Relaxed structures from a DFT study of these cases:
- an O vacancy with added N near the interface of amorphous HfO2 on amorphous In2O3
- an O vacancy near the interface of amorphous HfO2 on amorphous In2O3

They can include metastable forms and reference structures, such as a clean host or a free molecule. Learned potentials proposed many of the starting structures, and made any amorphous part.

A periodic cell (Hf40In52NO157, charge +1), relaxed in r2SCAN:
250
Lattice="11 0 0 0 11 0 0 0 26.2338" pbc="T T T"
Hf 7.726 8.131 0.207
Hf 5.591 5.474 0.307
O 9.532 7.162 0.276
O 5.831 9.467 0.262
O 10.968 4.575 0.386
In 1.805 5.676 0.535
O 3.894 6.434 0.506
O 1.051 0.841 0.564
In 9.831 0.229 0.652
O 7.718 0.88 0.753
O 2.7 3.675 0.985
O 2.775 9.68 1.11
In 5.71 0.344 1.389
In 0.736 2.913 1.398
In 4.291 8.284 1.368
O 3.764 1.276 1.587
O 6.495 7.17 1.602
O 8.661 9.362 1.646
O 9.885 1.999 1.901
In 10.737 8.322 1.868
In 7.898 2.865 2.023
O 1.524 7.229 2.04
O 5.573 4.608 2.091
In 2.103 0.162 2.441
O 6.075 2.02 2.643
In 4.176 3.078 2.676
O 0.954 4.738 2.877
O 0.189 10.183 3.031
O 8.181 4.694 3.128
O 5.606 10.179 3.235
O 1.335 1.959 3.29
In 7.498 9.236 3.321
In 6.362 6.023 3.44
O 4.29 7.478 3.37
In 10.115 5.374 3.574
In 2.357 6.439 3.747
O 10.039 7.487 3.724
In 10.263 1.475 3.941
O 8.224 1.995 4.072
O 3.478 4.533 4.132
O 7.159 7.619 4.462
O 2.655 10.579 4.501
In 6.303 0.965 4.577
O 4.304 2.025 4.641
In 1.565 3.61 4.628
O 10.405 3.458 4.845
In 4.221 9.069 4.809
O 7.875 10.462 4.943
In 0.758 9.583 4.992
O 2.227 8.057 5.212
In 8.153 3.704 5.316
O 6.322 5.086 5.394
O 1.27 5.606 5.517
O 9.172 5.532 5.615
In 8.928 7.556 5.637
O 10.714 0.487 5.696
In 4.746 3.741 5.803
In 3.181 0.889 6.138
O 6.658 2.459 6.189
O 5.074 10.722 6.152
O 1.827 2.599 6.439
O 10.347 8.915 6.452
O 4.576 7.957 6.615
In 8.982 10.581 6.657
In 10.73 4.88 6.864
In 2.579 6.756 6.931
O 4.113 5.233 7.205
In 5.959 6.383 7.15
O 7.534 7.944 7.159
In 0.31 1.633 7.541
O 4.197 2.368 7.467
O 9.713 3.134 7.572
O 1.876 10.956 7.645
In 5.69 9.4 7.842
In 6.019 1.457 7.895
O 1.478 5.04 8.11
O 7.389 10.823 8.062
O 9.933 6.338 8.209
O 10.105 0.134 8.399
In 2.91 3.65 8.49
O 1.625 7.737 8.486
O 7.25 5.198 8.601
In 0.421 9.398 8.554
O 4.693 0.014 9.03
In 8.221 7.225 9.04
O 5.888 7.707 9.077
O 1.47 2.213 9.375
In 8.796 3.666 9.408
In 0.54 6.193 9.547
In 2.674 0.436 9.65
O 6.604 2.419 9.648
O 9.608 8.842 9.646
In 8.624 10.851 9.973
O 4.035 4.275 10.087
In 6.04 4.487 10.17
O 10.464 4.541 10.321
O 1.39 10.012 10.43
O 9.335 1.883 10.632
O 6.687 10.063 10.824
In 5.564 0.868 10.883
In 0.35 2.815 11.142
O 7.902 7.342 11.141
In 5.695 8.056 11.123
O 7.81 4.306 11.342
O 3.573 7.477 11.309
O 3.603 1.319 11.366
O 0.538 7.097 11.403
O 5.697 5.947 11.714
In 9.719 8.257 11.745
O 1.778 4.432 11.806
In 3.608 5.446 11.795
In 1.99 8.648 11.887
O 9.08 10.288 11.994
O 6.734 1.238 12.507
In 8.283 2.627 12.47
In 7.613 5.932 12.738
O 0.925 1.503 12.801
In 0.141 5.46 12.808
O 10.222 3.613 12.964
In 2.982 2.421 13.077
O 5.937 8.715 13.138
O 0.237 8.989 13.24
In 7.269 10.328 13.185
O 4.32 4.03 13.285
O 9.485 6.808 13.344
In 10.455 10.915 13.389
O 3.215 9.293 13.459
O 9.219 1.506 14.038
O 7.156 3.45 14.234
O 1.607 3.733 14.344
O 3.679 1.109 14.622
O 6.75 6.004 14.616
Hf 4.649 8.354 14.647
O 8.848 9.37 14.613
Hf 0.066 2.55 14.662
O 0.715 6.319 14.676
N 3.954 6.383 14.814
In 2.271 10.518 14.806
Hf 5.41 4.345 14.959
O 6.885 0.339 15.147
Hf 10.476 7.981 15.087
O 0.472 0.47 15.199
Hf 2.285 5.288 15.5
O 1.294 8.755 15.621
Hf 7.937 2.187 15.656
O 9.665 3.595 15.684
O 6.328 8.5 15.797
O 3.599 3.782 16.024
O 3.889 9.762 16.073
Hf 4.956 0.683 16.208
O 3.494 7.027 16.171
O 5.917 2.589 16.344
O 9.229 6.518 16.253
Hf 7.169 6.83 16.476
Hf 8.095 10.026 16.46
O 9.144 0.794 16.605
O 0.872 2.381 16.67
O 5.745 5.343 16.807
O 10.083 9.312 16.866
Hf 9.408 4.722 17.312
Hf 2.326 8.503 17.305
Hf 0.077 0.694 17.442
O 1.699 5.019 17.378
O 8.066 3.204 17.526
O 6.267 10.717 17.485
O 3.66 1.135 17.654
Hf 2.584 3.042 17.7
O 7.87 8.35 17.767
O 1.558 10.326 17.828
Hf 6.288 3.957 18.091
O 0.74 7.467 18.087
O 7.702 5.599 18.283
O 4.428 3.399 18.592
O 10.613 4.439 18.815
Hf 9.97 8.587 18.804
O 8.525 10.346 18.814
O 1.497 1.579 19.001
O 10.073 1.552 19.046
O 3.222 8.988 19.131
Hf 6.604 9.653 19.115
O 5.864 7.809 19.346
Hf 2.948 0.088 19.386
Hf 1.235 5.799 19.361
O 2.137 3.845 19.637
O 3.181 6.223 19.551
O 9.083 7.189 19.911
O 4.979 10.664 19.929
Hf 0.243 2.896 20.142
O 6.156 4.451 20.131
Hf 7.174 6.394 20.231
O 10.562 9.885 20.213
Hf 8.947 0.577 20.428
Hf 4.108 3.625 20.549
Hf 4.049 7.639 20.487
O 7.215 1.779 20.587
O 0.526 7.393 20.608
O 3.689 1.657 20.79
O 7.215 10.219 21.049
O 0.314 4.882 21.189
O 1.972 10.695 21.216
O 8.459 5.107 21.294
O 9.59 2.462 21.357
Hf 5.644 0.741 21.543
O 5.497 6.649 21.504
Hf 0.873 9.057 21.717
Hf 7.471 3.466 21.839
Hf 9.932 6.497 21.832
O 1.104 2.427 21.991
O 3.213 4.702 21.982
O 7.817 7.568 21.995
O 2.806 8.028 22.023
O 5.389 2.818 22.164
O 9.354 0.086 22.366
O 10.034 8.495 22.621
O 4.276 10.898 22.735
Hf 2.49 1.031 22.82
Hf 8.068 9.53 22.878
Hf 1.341 4.413 23.017
O 6.475 4.765 23.193
O 0.682 6.441 23.188
Hf 10.248 1.748 23.295
Hf 6.496 6.788 23.377
O 6.806 0.303 23.509
O 8.233 2.77 23.533
Hf 4.459 4.374 23.618
O 6.177 8.817 23.638
O 0.833 0.564 23.832
O 3.001 2.801 23.806
O 1.178 9.013 23.805
O 9.246 6.255 23.89
O 10.78 3.617 24.001
O 4.578 6.412 23.971
Hf 2.64 7.289 23.996
O 2.511 5.207 24.509
Hf 5.042 10.282 24.541
Hf 10.487 7.851 24.675
O 8.599 8.988 24.786
O 3.153 0.413 24.864
O 3.536 8.891 24.92
O 9.365 1.087 25.027
Hf 7.439 1.742 25.1
In 9.395 4.697 25.287
O 6.922 6.536 25.402
O 4.983 3.86 25.51
Hf 1.782 10.081 25.54
O 5.49 1.112 25.576
O 1.286 7.356 25.592
In 3.536 2.231 25.87
O 7.825 3.591 26.184
O 10.883 9.492 26.227

A periodic cell (Hf40In52NO157, charge +1), relaxed in r2SCAN:
250
Lattice="11 0 0 0 11 0 0 0 26.2338" pbc="T T T"
Hf 7.732 8.131 0.196
Hf 5.602 5.473 0.298
O 9.537 7.167 0.271
O 5.834 9.475 0.263
O 10.963 4.576 0.388
In 1.809 5.669 0.512
O 3.901 6.427 0.502
O 1.044 0.846 0.57
In 9.828 0.232 0.659
O 7.714 0.891 0.757
O 2.694 3.674 0.986
O 2.768 9.681 1.112
In 4.287 8.286 1.343
In 5.703 0.355 1.388
In 0.728 2.913 1.402
O 3.758 1.28 1.588
O 6.498 7.172 1.588
O 8.664 9.374 1.63
O 9.875 2.002 1.918
In 10.743 8.322 1.854
In 7.89 2.875 2.026
O 1.519 7.212 2.026
O 5.579 4.607 2.084
In 2.096 0.162 2.444
O 6.073 2.022 2.65
In 4.179 3.082 2.672
O 0.945 4.724 2.881
O 0.192 10.167 3.032
O 8.17 4.705 3.147
O 5.594 10.195 3.233
O 1.318 1.953 3.299
In 7.486 9.264 3.291
In 6.316 6.048 3.433
O 4.294 7.477 3.355
In 10.112 5.375 3.569
In 2.362 6.436 3.728
O 10.012 7.48 3.69
In 10.248 1.491 3.963
O 8.214 2.017 4.088
O 3.48 4.539 4.122
O 7.112 7.655 4.438
O 2.652 10.584 4.506
In 6.303 0.974 4.592
O 4.301 2.034 4.642
In 1.573 3.605 4.622
In 4.226 9.072 4.798
O 10.397 3.478 4.873
O 7.887 10.467 4.93
In 0.757 9.588 4.998
O 2.23 8.058 5.187
In 8.123 3.748 5.301
O 6.31 5.109 5.388
O 1.276 5.611 5.503
O 9.177 5.566 5.643
In 8.887 7.586 5.569
O 10.705 0.486 5.707
In 4.746 3.744 5.806
In 3.183 0.894 6.139
O 5.072 10.719 6.134
O 6.653 2.48 6.206
O 1.822 2.602 6.437
O 10.331 8.893 6.441
O 4.569 7.961 6.617
In 8.975 10.57 6.663
In 10.752 4.866 6.831
In 2.586 6.757 6.9
O 7.548 7.944 7.144
O 4.099 5.236 7.188
In 5.946 6.386 7.171
O 4.192 2.367 7.469
In 0.31 1.639 7.558
O 9.776 3.16 7.642
O 1.872 10.959 7.643
In 5.674 9.425 7.838
In 6.027 1.491 7.933
O 1.473 5.045 8.104
O 7.387 10.841 8.063
O 10.101 0.133 8.405
O 9.806 6.035 8.428
O 1.557 7.728 8.412
In 2.912 3.657 8.496
O 7.189 5.211 8.601
In 0.431 9.432 8.558
O 4.689 0.001 9.027
In 8.189 7.269 9.044
O 5.901 7.741 9.074
O 1.482 2.21 9.381
In 8.981 3.982 9.419
In 2.69 0.438 9.649
In 0.581 6.218 9.551
O 9.636 8.811 9.622
O 6.498 2.372 9.734
In 8.626 10.911 9.982
O 4.038 4.342 10.058
In 6.059 4.43 10.189
O 1.42 9.996 10.419
O 10.638 4.6 10.543
O 9.364 1.953 10.602
O 6.7 10.065 10.832
In 5.539 0.842 10.928
O 7.914 7.366 11.149
In 5.709 8.05 11.13
In 0.376 2.731 11.18
O 7.882 4.342 11.31
O 3.595 7.471 11.312
O 3.583 1.305 11.386
O 0.606 7.1 11.413
O 5.73 5.931 11.711
In 9.756 8.255 11.728
In 3.641 5.441 11.811
O 1.893 4.283 11.923
In 2.021 8.658 11.903
O 9.114 10.292 11.969
In 8.312 2.632 12.442
O 6.773 1.232 12.509
In 7.633 5.946 12.742
O 0.931 1.451 12.845
In 0.162 5.411 12.752
O 10.244 3.575 13.006
In 2.973 2.469 13.077
O 5.955 8.709 13.142
O 0.253 8.98 13.238
In 7.293 10.322 13.175
O 4.373 4.032 13.296
O 9.518 6.798 13.32
In 10.433 10.881 13.446
O 3.243 9.305 13.463
O 9.213 1.491 14.042
O 7.181 3.455 14.222
O 1.616 3.702 14.417
O 3.686 1.128 14.623
O 6.775 6.007 14.623
O 0.74 6.304 14.633
O 8.872 9.378 14.598
Hf 0.071 2.526 14.686
Hf 4.669 8.356 14.656
N 3.973 6.385 14.814
In 2.284 10.534 14.797
Hf 5.437 4.347 14.966
O 6.888 0.329 15.147
Hf 10.505 7.95 15.068
O 0.477 0.451 15.236
Hf 2.298 5.289 15.5
Hf 7.943 2.183 15.646
O 1.309 8.745 15.611
O 9.669 3.579 15.696
O 6.353 8.5 15.8
O 3.622 3.796 16.042
O 3.899 9.767 16.071
Hf 4.964 0.687 16.2
O 3.512 7.032 16.17
O 5.928 2.591 16.335
O 9.25 6.508 16.251
Hf 7.19 6.826 16.482
Hf 8.104 10.022 16.458
O 9.147 0.789 16.608
O 0.869 2.37 16.704
O 5.763 5.349 16.817
O 10.091 9.306 16.864
Hf 9.419 4.709 17.315
Hf 2.338 8.505 17.299
O 1.7 5.02 17.374
Hf 0.079 0.678 17.457
O 8.069 3.197 17.53
O 6.276 10.716 17.485
O 3.664 1.134 17.651
Hf 2.594 3.038 17.695
O 7.885 8.346 17.774
O 1.57 10.319 17.831
Hf 6.298 3.955 18.095
O 0.754 7.466 18.084
O 7.72 5.596 18.288
O 4.442 3.387 18.596
O 10.621 4.436 18.822
Hf 9.979 8.584 18.797
O 8.534 10.346 18.818
O 1.503 1.566 19.02
O 10.074 1.556 19.053
O 3.235 8.982 19.13
Hf 6.612 9.656 19.114
O 5.875 7.81 19.348
Hf 2.957 0.085 19.384
Hf 1.245 5.796 19.356
O 2.145 3.84 19.633
O 3.194 6.209 19.554
O 9.097 7.185 19.913
O 4.987 10.669 19.928
Hf 0.251 2.892 20.143
O 6.165 4.452 20.132
Hf 7.186 6.395 20.227
O 10.576 9.884 20.205
Hf 8.951 0.579 20.431
Hf 4.114 3.627 20.547
Hf 4.058 7.633 20.483
O 7.221 1.782 20.591
O 0.54 7.389 20.605
O 3.697 1.658 20.795
O 7.219 10.223 21.052
O 0.323 4.88 21.192
O 1.984 10.692 21.221
O 8.466 5.109 21.299
O 9.595 2.464 21.364
Hf 5.647 0.746 21.541
O 5.506 6.644 21.503
Hf 0.882 9.055 21.709
Hf 7.479 3.468 21.841
Hf 9.944 6.495 21.827
O 1.109 2.424 21.996
O 3.218 4.703 21.984
O 7.822 7.574 21.991
O 2.818 8.027 22.022
O 5.396 2.822 22.166
O 9.363 0.086 22.368
O 10.043 8.494 22.616
O 4.284 10.899 22.738
Hf 2.495 1.029 22.819
Hf 8.075 9.53 22.875
Hf 1.347 4.411 23.016
O 6.483 4.765 23.199
O 0.692 6.443 23.187
Hf 10.254 1.748 23.299
Hf 6.501 6.79 23.369
O 6.813 0.306 23.516
O 8.24 2.778 23.541
Hf 4.466 4.373 23.616
O 6.184 8.817 23.643
O 0.838 0.566 23.839
O 3.005 2.801 23.806
O 1.188 9.017 23.799
O 9.256 6.255 23.887
O 10.788 3.617 24.005
O 4.584 6.411 23.97
Hf 2.648 7.291 23.992
O 2.514 5.208 24.512
Hf 5.048 10.286 24.541
Hf 10.494 7.852 24.668
O 8.608 8.99 24.78
O 3.156 0.413 24.866
O 3.543 8.89 24.926
O 9.367 1.092 25.033
Hf 7.44 1.744 25.101
In 9.394 4.695 25.28
O 6.933 6.536 25.394
O 4.983 3.858 25.51
Hf 1.781 10.082 25.535
O 5.49 1.117 25.576
O 1.292 7.362 25.588
In 3.532 2.234 25.868
O 7.821 3.602 26.189
O 10.885 9.497 26.221

A periodic cell (Hf40In52NO157, charge +1), relaxed in r2SCAN:
250
Lattice="11 0 0 0 11 0 0 0 26.2338" pbc="T T T"
Hf 7.735 8.127 0.217
Hf 5.592 5.479 0.308
O 9.54 7.17 0.291
O 5.832 9.47 0.272
O 10.966 4.57 0.387
In 1.805 5.671 0.543
O 3.892 6.434 0.507
O 1.051 0.847 0.566
In 9.834 0.227 0.663
O 7.721 0.879 0.758
O 2.7 3.675 0.989
O 2.775 9.689 1.113
In 5.709 0.35 1.395
In 0.734 2.912 1.4
In 4.283 8.285 1.364
O 3.765 1.282 1.591
O 6.491 7.169 1.596
O 8.664 9.368 1.652
O 9.882 2 1.911
In 10.745 8.328 1.873
In 7.897 2.872 2.027
O 1.536 7.236 2.038
O 5.573 4.614 2.093
In 2.102 0.17 2.444
O 6.075 2.026 2.646
In 4.176 3.087 2.679
O 0.951 4.747 2.876
O 0.191 10.189 3.034
O 8.177 4.704 3.13
O 5.602 10.195 3.247
O 1.332 1.968 3.296
In 7.498 9.262 3.326
In 6.351 6.04 3.44
O 4.293 7.489 3.373
In 10.111 5.382 3.572
O 10.053 7.493 3.728
In 2.357 6.452 3.752
In 10.258 1.492 3.954
O 8.219 2.014 4.082
O 3.476 4.548 4.133
O 7.167 7.632 4.45
O 2.654 10.597 4.507
In 6.299 0.986 4.588
O 4.303 2.047 4.648
In 1.565 3.624 4.628
In 4.219 9.086 4.809
O 10.403 3.473 4.856
In 0.758 9.6 5
O 7.871 10.483 4.952
O 2.227 8.072 5.212
In 8.141 3.728 5.316
O 6.315 5.11 5.397
O 1.272 5.619 5.521
O 9.171 5.546 5.615
In 8.932 7.571 5.629
O 10.706 0.501 5.706
In 4.739 3.765 5.813
In 3.177 0.912 6.143
O 6.652 2.484 6.2
O 5.07 10.747 6.155
O 1.82 2.617 6.441
O 10.345 8.93 6.457
O 4.574 7.982 6.619
In 8.973 10.589 6.67
In 10.728 4.892 6.861
In 2.574 6.775 6.935
O 7.545 7.974 7.145
O 4.111 5.261 7.214
In 5.962 6.414 7.152
In 0.3 1.656 7.546
O 4.19 2.395 7.477
O 9.715 3.162 7.602
O 1.875 10.974 7.646
In 5.684 9.436 7.837
In 6.018 1.492 7.913
O 1.465 5.061 8.12
O 7.387 10.852 8.082
O 9.894 6.321 8.226
O 10.099 0.154 8.408
In 2.9 3.674 8.505
O 1.591 7.755 8.469
O 7.235 5.224 8.613
In 0.419 9.431 8.557
O 4.698 0.045 9.043
In 8.204 7.264 9.048
O 5.927 7.759 9.072
O 1.463 2.227 9.373
In 8.795 3.741 9.428
In 0.511 6.226 9.541
In 2.677 0.456 9.647
O 6.572 2.459 9.671
O 9.618 8.855 9.66
In 8.63 10.878 9.993
O 4.005 4.327 10.104
In 6.018 4.523 10.184
O 10.464 4.582 10.374
O 1.374 10.052 10.434
O 9.315 1.924 10.631
In 5.56 0.924 10.907
O 6.677 10.116 10.866
In 0.336 2.814 11.141
O 3.563 7.611 11.098
In 5.683 8.122 11.118
O 7.897 7.388 11.156
O 3.589 1.33 11.381
O 7.786 4.349 11.379
O 0.571 7.089 11.421
In 3.529 5.613 11.721
O 5.668 6.005 11.661
O 1.802 4.36 11.834
In 9.725 8.259 11.761
In 1.993 8.681 11.87
O 9.073 10.299 12.009
O 6.723 1.293 12.546
In 8.295 2.667 12.488
O 0.892 1.482 12.799
In 0.147 5.443 12.808
In 7.538 6.005 12.762
O 10.235 3.604 12.988
In 2.892 2.425 13.066
O 5.934 8.701 13.167
O 0.242 8.986 13.24
In 7.241 10.344 13.18
O 4.366 3.971 13.293
O 9.468 6.793 13.353
In 10.425 10.896 13.444
O 3.221 9.095 13.523
N 3.89 5.354 13.882
O 9.214 1.514 14.054
O 7.218 3.537 14.28
O 1.627 3.705 14.392
O 3.678 1.082 14.591
O 6.555 6.156 14.634
O 8.875 9.378 14.621
Hf 0.084 2.538 14.682
O 0.746 6.32 14.669
Hf 4.697 8.246 14.747
In 2.307 10.466 14.78
Hf 5.467 4.335 15.011
Hf 10.486 7.971 15.089
O 6.911 0.336 15.153
O 0.513 0.462 15.204
Hf 2.377 5.34 15.459
O 1.266 8.783 15.637
Hf 7.968 2.174 15.677
O 9.685 3.58 15.709
O 6.366 8.532 15.848
O 3.654 3.773 16.05
O 3.43 7.1 15.979
O 3.97 9.738 16.02
Hf 4.974 0.672 16.191
O 9.201 6.487 16.235
O 5.96 2.564 16.362
Hf 7.193 6.838 16.541
Hf 8.114 10.021 16.476
O 9.173 0.785 16.612
O 0.889 2.371 16.691
O 5.767 5.331 16.836
O 10.08 9.275 16.884
Hf 9.423 4.704 17.325
Hf 2.333 8.435 17.281
O 1.772 5.005 17.37
Hf 0.119 0.679 17.452
O 6.286 10.722 17.497
O 3.681 1.106 17.638
O 8.094 3.186 17.56
Hf 2.61 3.051 17.679
O 7.889 8.338 17.798
O 1.585 10.305 17.822
Hf 6.314 3.932 18.125
O 0.744 7.428 18.065
O 7.721 5.587 18.307
O 4.46 3.358 18.606
O 10.65 4.422 18.804
Hf 9.998 8.575 18.828
O 8.54 10.339 18.821
O 1.522 1.559 19.008
O 10.098 1.535 19.054
O 3.243 8.96 19.092
Hf 6.616 9.647 19.122
Hf 1.264 5.775 19.35
O 5.881 7.792 19.337
Hf 2.963 0.063 19.364
O 3.205 6.214 19.547
O 2.164 3.827 19.642
O 9.089 7.186 19.927
O 4.984 10.63 19.946
Hf 0.269 2.877 20.142
O 6.168 4.443 20.15
O 10.577 9.885 20.227
Hf 7.183 6.389 20.256
Hf 8.964 0.568 20.433
Hf 4.061 7.641 20.478
O 7.226 1.77 20.59
Hf 4.119 3.599 20.556
O 0.533 7.394 20.582
O 3.708 1.635 20.8
O 7.228 10.207 21.056
O 0.335 4.872 21.182
O 1.995 10.672 21.213
O 8.479 5.094 21.299
O 9.607 2.45 21.361
O 5.505 6.66 21.511
Hf 5.656 0.726 21.55
Hf 0.891 9.043 21.72
Hf 7.486 3.455 21.846
Hf 9.953 6.485 21.831
O 1.123 2.413 21.99
O 3.233 4.694 21.983
O 7.828 7.554 22.011
O 2.818 8.017 22.021
O 5.405 2.802 22.177
O 9.363 0.079 22.375
O 10.046 8.483 22.623
O 4.289 10.884 22.744
Hf 2.508 1.017 22.814
Hf 8.081 9.521 22.884
Hf 1.36 4.403 23.012
O 6.486 4.765 23.189
O 0.708 6.437 23.169
Hf 10.264 1.736 23.299
Hf 6.497 6.788 23.389
O 6.818 0.299 23.515
O 8.251 2.773 23.545
Hf 4.472 4.364 23.62
O 6.187 8.815 23.648
O 0.848 0.551 23.83
O 3.014 2.791 23.803
O 1.188 9.003 23.809
O 9.277 6.243 23.899
O 10.802 3.605 23.999
O 4.586 6.404 23.982
Hf 2.646 7.279 23.999
O 2.52 5.197 24.508
Hf 5.049 10.277 24.552
Hf 10.493 7.845 24.681
O 8.608 8.98 24.791
O 3.163 0.411 24.867
O 3.54 8.886 24.928
O 9.377 1.081 25.033
Hf 7.448 1.733 25.104
In 9.403 4.671 25.275
O 6.937 6.53 25.406
O 4.99 3.857 25.516
Hf 1.786 10.084 25.537
O 5.497 1.111 25.58
O 1.286 7.338 25.591
In 3.539 2.232 25.872
O 7.832 3.583 26.187
O 10.892 9.493 26.231

A periodic cell (Hf40In52NO157, charge +2, net moment 1 μB), relaxed in r2SCAN:
250
Lattice="11 0 0 0 11 0 0 0 26.2338" pbc="T T T"
O 10.869 9.46 0.02
Hf 7.708 8.118 0.21
Hf 5.558 5.469 0.333
O 9.514 7.146 0.303
O 5.833 9.465 0.257
O 10.961 4.531 0.45
In 1.826 5.605 0.507
In 9.783 0.182 0.62
O 1.062 0.774 0.554
O 3.865 6.428 0.574
O 7.715 0.852 0.726
O 2.694 3.626 0.982
O 2.706 9.557 1.185
In 0.739 2.791 1.271
In 5.741 0.333 1.39
In 4.361 8.288 1.409
O 3.783 1.23 1.587
O 6.461 7.197 1.644
O 8.632 9.349 1.67
O 9.884 1.939 1.862
In 10.651 8.359 1.907
In 7.927 2.882 2.033
O 5.574 4.591 2.11
O 1.465 7.192 2.09
In 2.122 0.146 2.456
O 6.11 2.007 2.633
In 4.185 3.043 2.689
O 8.259 4.779 2.93
O 1.079 5.061 2.856
O 0.197 10.197 3.063
O 1.382 2.034 3.212
O 5.605 10.161 3.227
In 6.509 5.936 3.441
O 4.255 7.531 3.407
In 7.468 9.188 3.351
In 10.124 5.383 3.565
O 10.04 7.496 3.749
In 10.293 1.461 3.889
In 2.451 6.473 3.868
O 8.262 2.067 4.097
O 3.506 4.507 4.158
O 7.179 7.568 4.502
O 2.661 10.594 4.498
In 6.345 0.975 4.567
O 4.349 2.007 4.64
O 10.48 3.49 4.621
In 1.592 3.642 4.636
In 4.235 9.09 4.856
O 7.9 10.477 4.913
In 0.783 9.614 5.044
O 2.241 8.083 5.3
O 6.432 5.008 5.399
In 8.304 3.604 5.541
O 9.256 5.498 5.641
O 1.325 5.597 5.585
O 10.706 0.508 5.671
In 8.966 7.528 5.668
In 4.81 3.719 5.81
In 3.199 0.887 6.135
O 6.692 2.394 6.225
O 5.093 10.7 6.16
O 1.823 2.582 6.419
O 10.357 8.921 6.468
O 4.617 7.925 6.632
In 8.984 10.579 6.651
In 10.788 4.974 7.001
In 2.646 6.761 7.029
In 6.025 6.35 7.126
O 4.191 5.207 7.22
O 7.575 7.9 7.184
O 9.651 3.138 7.376
In 0.333 1.598 7.522
O 4.208 2.341 7.452
O 1.877 10.909 7.595
In 6 1.372 7.879
In 5.719 9.342 7.876
O 7.401 10.77 8.066
O 1.578 5.05 8.151
O 10.073 6.476 8.281
O 10.116 0.125 8.383
In 2.949 3.605 8.51
O 7.301 5.158 8.571
O 1.69 7.715 8.592
In 0.374 9.298 8.577
O 4.703 10.963 9.014
In 8.265 7.184 9.081
O 5.927 7.652 9.106
In 8.711 3.505 9.318
O 1.498 2.167 9.351
In 2.663 0.354 9.603
O 6.64 2.398 9.592
In 0.673 6.084 9.707
O 9.563 8.865 9.683
O 10.455 4.36 9.98
In 8.629 10.823 9.981
O 4.062 4.173 10.133
In 6.054 4.489 10.143
O 1.351 9.992 10.431
O 9.324 1.831 10.617
O 6.684 10.041 10.839
In 5.582 0.845 10.864
In 0.346 2.857 11.091
In 5.673 8.03 11.15
O 7.898 7.324 11.178
O 3.605 1.171 11.332
O 7.828 4.289 11.305
O 3.551 7.441 11.286
O 1.657 4.716 11.535
O 0.45 7.148 11.457
O 5.705 5.91 11.699
In 3.633 5.395 11.83
In 9.677 8.277 11.801
In 1.976 8.63 11.877
O 9.058 10.311 12.03
In 8.297 2.619 12.431
O 6.721 1.252 12.508
In 7.625 5.883 12.734
O 0.964 1.592 12.776
O 10.237 3.68 12.879
In 0.209 5.516 12.945
In 3.035 2.249 13.039
O 4.401 3.782 13.14
O 5.863 8.735 13.155
In 7.221 10.32 13.185
O 0.218 9.022 13.286
O 9.463 6.793 13.407
In 10.419 10.935 13.441
O 3.154 9.195 13.515
O 9.265 1.585 14.027
O 7.224 3.514 14.212
O 1.602 3.957 14.244
N 4.152 6.189 14.246
O 3.678 1.058 14.628
Hf 0.136 2.658 14.602
O 6.56 6.036 14.551
O 8.825 9.411 14.612
Hf 4.598 8.299 14.697
O 0.774 6.428 14.762
In 2.252 10.488 14.833
Hf 5.395 4.244 14.867
O 6.899 0.363 15.148
Hf 10.45 8.033 15.115
O 0.499 0.557 15.172
Hf 7.968 2.196 15.635
Hf 2.394 5.453 15.577
O 9.701 3.628 15.671
O 1.219 8.851 15.698
O 6.313 8.505 15.789
O 3.589 3.827 15.961
O 3.888 9.783 16.092
Hf 4.953 0.658 16.222
O 9.147 6.504 16.223
O 3.373 7.183 16.223
O 5.919 2.593 16.293
Hf 7.132 6.841 16.496
Hf 8.072 10.039 16.47
O 9.153 0.797 16.596
O 0.914 2.461 16.618
O 5.729 5.32 16.735
O 10.008 9.249 16.868
Hf 9.394 4.736 17.3
Hf 0.103 0.789 17.414
O 1.749 5.058 17.389
Hf 2.278 8.52 17.359
O 8.063 3.217 17.5
O 6.264 10.724 17.494
O 3.662 1.167 17.651
Hf 2.588 3.087 17.691
O 7.805 8.345 17.792
O 1.509 10.395 17.866
Hf 6.274 3.971 18.055
O 0.688 7.475 18.126
O 7.66 5.61 18.279
O 4.419 3.438 18.578
O 10.622 4.46 18.794
Hf 9.931 8.605 18.826
O 8.512 10.349 18.811
O 10.077 1.563 19.042
O 1.498 1.652 18.97
Hf 6.585 9.656 19.129
O 3.173 9.022 19.175
Hf 2.928 0.124 19.387
Hf 1.216 5.827 19.395
O 5.834 7.819 19.378
O 2.136 3.881 19.649
O 3.158 6.258 19.586
O 9.071 7.185 19.919
O 4.962 10.678 19.929
Hf 0.236 2.922 20.142
O 6.146 4.455 20.12
Hf 7.151 6.394 20.242
O 10.521 9.885 20.256
Hf 8.951 0.574 20.427
Hf 4.1 3.648 20.546
Hf 4.032 7.669 20.517
O 7.21 1.774 20.592
O 0.518 7.403 20.66
O 3.679 1.679 20.785
O 7.205 10.212 21.055
O 0.293 4.891 21.201
O 1.946 10.719 21.216
O 8.445 5.112 21.3
O 9.588 2.464 21.351
Hf 5.634 0.748 21.541
O 5.48 6.649 21.529
Hf 0.855 9.078 21.748
Hf 7.463 3.464 21.835
Hf 9.911 6.506 21.853
O 1.099 2.444 21.997
O 3.205 4.701 22.005
O 7.812 7.561 22.012
O 2.793 8.045 22.064
O 5.382 2.823 22.164
O 9.334 0.093 22.374
O 10.023 8.496 22.657
O 4.263 10.901 22.738
Hf 2.478 1.032 22.825
Hf 8.057 9.531 22.888
Hf 1.328 4.412 23.028
O 6.471 4.758 23.207
O 0.663 6.427 23.225
Hf 10.243 1.75 23.285
Hf 6.488 6.778 23.393
O 6.794 0.293 23.51
O 8.232 2.761 23.521
Hf 4.459 4.361 23.626
O 6.169 8.806 23.649
O 0.82 0.55 23.812
O 3.01 2.783 23.822
O 1.165 8.992 23.846
O 9.226 6.246 23.919
O 10.784 3.609 24.036
O 4.569 6.397 24.004
Hf 2.633 7.278 24.019
O 2.498 5.189 24.535
Hf 5.034 10.276 24.535
Hf 10.477 7.831 24.702
O 8.588 8.986 24.809
O 3.138 0.379 24.887
O 9.368 1.088 25.018
O 3.535 8.871 24.95
Hf 7.438 1.74 25.09
In 9.394 4.689 25.318
O 6.896 6.527 25.434
O 4.978 3.859 25.528
O 5.487 1.106 25.569
O 1.282 7.327 25.639
Hf 1.788 10.034 25.573
In 3.571 2.201 25.867
O 7.833 3.563 26.179
